Relaxed surfaces of Ir3Si2 (P-3m1)

Miller indices refer to the conventional cell with roughly a = 4.0 Å, c = 5.2 Å. A slab's termination, or an adsorbate's site, needn't be the most stable one. Unless it was free, the lattice is the bulk crystal's, which may come from another functional.

A (01-11) slab (15 Ir and 10 Si atoms), relaxed in r2SCAN:
25
Lattice="3.9764 0 0 -1.9882 6.1971 0 0 0 28.4166" pbc="T T F"
Si 1.989 4.073 7.364
Ir 0.001 4.089 8.482
Ir 1.988 1.981 8.564
Ir 1.989 6.154 8.581
Si 0 2.143 9.809
Si 0.001 5.965 9.937
Ir 1.989 1.917 11.377
Ir 0.001 3.958 11.38
Ir 1.989 6.05 11.356
Si 1.989 4.056 12.673
Si 0 1.666 12.88
Ir 1.988 1.786 14.192
Ir 0 3.827 14.208
Ir 1.988 5.868 14.225
Si 0 5.989 15.536
Si 1.988 3.598 15.744
Ir -0.001 3.696 17.037
Ir 1.988 5.738 17.039
Ir 1.988 1.605 17.06
Si -0.001 1.689 18.479
Si 0 5.512 18.607
Ir 1.987 1.501 19.836
Ir -0.001 3.566 19.934
Ir 1.988 5.673 19.853
Si 1.987 3.582 21.053

A (0001) slab (18 Ir and 12 Si atoms), relaxed in r2SCAN:
30
Lattice="3.9764 0 0 0 6.8874 0 0 0 29.7766" pbc="T T F"
Ir 0 6.877 7.419
Si 1.988 1.12 8.131
Si 0 4.636 8.24
Ir 0 2.344 8.855
Ir 1.988 5.712 8.961
Ir 1.988 1.153 10.637
Ir 0 4.591 10.669
Si 0 2.302 11.23
Si 1.988 5.734 11.311
Ir 0 0.018 12.321
Ir 1.988 3.424 12.327
Si 0 4.587 13.345
Si 1.988 1.149 13.373
Ir 0 2.299 14.004
Ir 1.988 5.734 13.999
Ir 1.988 1.145 15.772
Ir 0 4.598 15.778
Si 0 2.295 16.403
Si 1.988 5.744 16.432
Ir 0 0.02 17.45
Ir 1.988 3.425 17.455
Si 1.988 1.142 18.546
Si 0 4.597 18.466
Ir 0 2.291 19.14
Ir 1.988 5.74 19.108
Ir 0 4.619 20.815
Ir 1.988 1.1 20.921
Si 1.988 5.695 21.537
Si 0 2.324 21.645
Ir 1.988 3.454 22.358

A (10-12) slab (18 Ir and 12 Si atoms), relaxed in r2SCAN:
30
Lattice="3.9764 0 0 0 8.6012 0 0 0 24.949" pbc="T T F"
Si 1.988 1.639 7.178
Ir 0 3.132 7.299
Si 1.988 4.699 7.439
Ir 0 6.013 7.437
Ir 0 0.312 7.46
Si 0 7.411 9.299
Ir 1.988 0.332 9.427
Si 0 1.889 9.444
Ir 1.988 3.208 9.352
Ir 1.988 6.089 9.471
Si 1.988 4.611 11.306
Ir 0 0.426 11.412
Ir 0 3.306 11.439
Ir 0 6.168 11.476
Si 1.988 7.729 11.61
Si 0 1.858 13.339
Ir 1.988 0.56 13.537
Ir 1.988 3.419 13.473
Ir 1.988 6.281 13.51
Si 0 4.976 13.643
Ir 0 0.654 15.522
Ir 0 3.498 15.478
Si 1.988 7.699 15.505
Si 1.988 2.176 15.65
Ir 0 6.379 15.597
Ir 1.988 0.674 17.489
Ir 1.988 3.575 17.512
Si 0 4.888 17.51
Ir 1.988 6.455 17.65
Si 0 7.948 17.771

A (10-11) slab (15 Ir and 10 Si atoms), relaxed in r2SCAN:
25
Lattice="3.9764 0 0 1.9882 6.1971 0 0 0 27.7158" pbc="T T F"
Ir 1.989 0.662 7.334
Si 1.989 5.714 7.768
Ir 3.978 4.229 8.247
Si 1.989 2.743 8.42
Ir 3.977 1.593 9.121
Ir 1.989 5.071 10.08
Si 3.977 3.875 10.621
Ir 1.989 2.377 10.992
Si 3.977 0.877 11.374
Ir 3.977 5.891 11.982
Ir 3.977 3.143 12.884
Si 1.989 1.973 13.472
Ir 3.976 0.456 13.858
Si 3.976 5.136 14.244
Ir 1.988 3.966 14.832
Ir 1.988 1.219 15.734
Si 3.976 0.035 16.342
Ir 3.976 4.732 16.723
Si 1.988 3.234 17.095
Ir 3.976 2.039 17.636
Ir 1.988 5.517 18.595
Si 3.976 4.367 19.296
Ir 1.987 2.881 19.469
Si 3.976 1.395 19.948
Ir 1.988 0.25 20.382

A (11-20) slab (18 Ir and 12 Si atoms), relaxed in r2SCAN:
30
Lattice="5.1522 0 0 0 6.8874 0 0 0 24.2611" pbc="T T F"
Si 1.043 2.242 7.127
Si 4.109 4.646 7.127
Ir 3.543 2.361 7.188
Ir 1.61 4.526 7.188
Ir 0 0 7.297
Si 4.108 1.138 9.134
Si 1.044 5.749 9.134
Ir 1.735 1.183 9.158
Ir 0 3.444 9.217
Ir 3.417 5.705 9.158
Ir 0 0 11.104
Si 1.057 2.301 11.136
Ir 3.47 2.294 11.148
Ir 1.683 4.593 11.148
Si 4.095 4.587 11.136
Ir 1.683 1.15 13.113
Si 4.095 1.143 13.125
Si 1.057 5.744 13.125
Ir 3.47 5.738 13.113
Ir 0 3.444 13.157
Ir 0 0 15.044
Si 1.044 2.306 15.127
Ir 3.417 2.261 15.103
Ir 1.735 4.626 15.103
Si 4.108 4.582 15.127
Ir 0 3.444 16.964
Ir 1.61 1.083 17.073
Si 4.109 1.202 17.134
Si 1.043 5.685 17.134
Ir 3.543 5.805 17.073

A (10-13) slab (21 Ir and 14 Si atoms), relaxed in r2SCAN:
35
Lattice="3.9764 0 0 1.9882 11.5445 0 0 0 24.5096" pbc="T T F"
Si 1.988 1.056 7.237
Ir 1.989 11.308 7.346
Ir 3.977 2.489 7.671
Si 1.988 3.929 8.038
Ir 3.976 5.242 8.294
Si 1.989 9.324 8.709
Ir 3.977 7.957 8.83
Ir 3.977 10.76 9.191
Si 3.976 0.759 9.543
Ir 1.988 2.09 9.671
Ir 1.988 4.887 10.297
Si 3.977 6.211 10.4
Ir 1.989 7.698 10.767
Si 3.977 9.212 11.123
Ir 1.988 10.504 11.194
Ir 3.976 1.781 11.753
Si 1.988 3.089 11.852
Ir 3.976 4.599 12.255
Si 1.988 6.108 12.657
Ir 3.977 7.417 12.757
Ir 3.976 10.238 13.316
Si 1.988 11.53 13.386
Ir 1.988 1.5 13.742
Si 3.976 2.986 14.109
Ir 1.988 4.311 14.212
Ir 1.988 7.107 14.838
Si 3.976 8.439 14.967
Ir 1.988 9.982 15.318
Ir 3.976 1.24 15.679
Si 3.976 11.418 15.801
Ir 3.977 3.956 16.216
Si 1.989 5.269 16.472
Ir 3.976 6.709 16.839
Ir 3.976 9.434 17.163
Si 1.988 8.141 17.273
